Relaxed structures from a DFT study of the gas-phase reaction WF6 + C6H5OH → W(OC6H5)F5 + HF; second reactant: a molecular model of a phenolic hydroxyl, surface modeled: an oxidised carbon mask, or a resist

They can include metastable forms and fragments. Learned potentials proposed many of the starting structures.

A free molecule (6 C, 5 F, 5 H, 1 O and 1 W atoms, singlet), relaxed in ωB97X-D3(BJ):
18
pbc="F F F"
W 0.064 -1.008 2.66
F 1.556 -2.094 2.73
F -0.878 -2.34 1.778
F 0.99 0.264 3.627
F -0.554 -1.756 4.234
F -1.453 0.059 2.695
O 0.523 -0.285 1.054
C 0.268 0.147 -0.223
C 1.321 0.667 -0.975
H 2.321 0.721 -0.54
C 1.057 1.105 -2.272
H 1.87 1.516 -2.877
C -0.235 1.021 -2.797
H -0.434 1.366 -3.814
C -1.273 0.496 -2.023
H -2.284 0.43 -2.433
C -1.03 0.052 -0.723
H -1.827 -0.361 -0.101
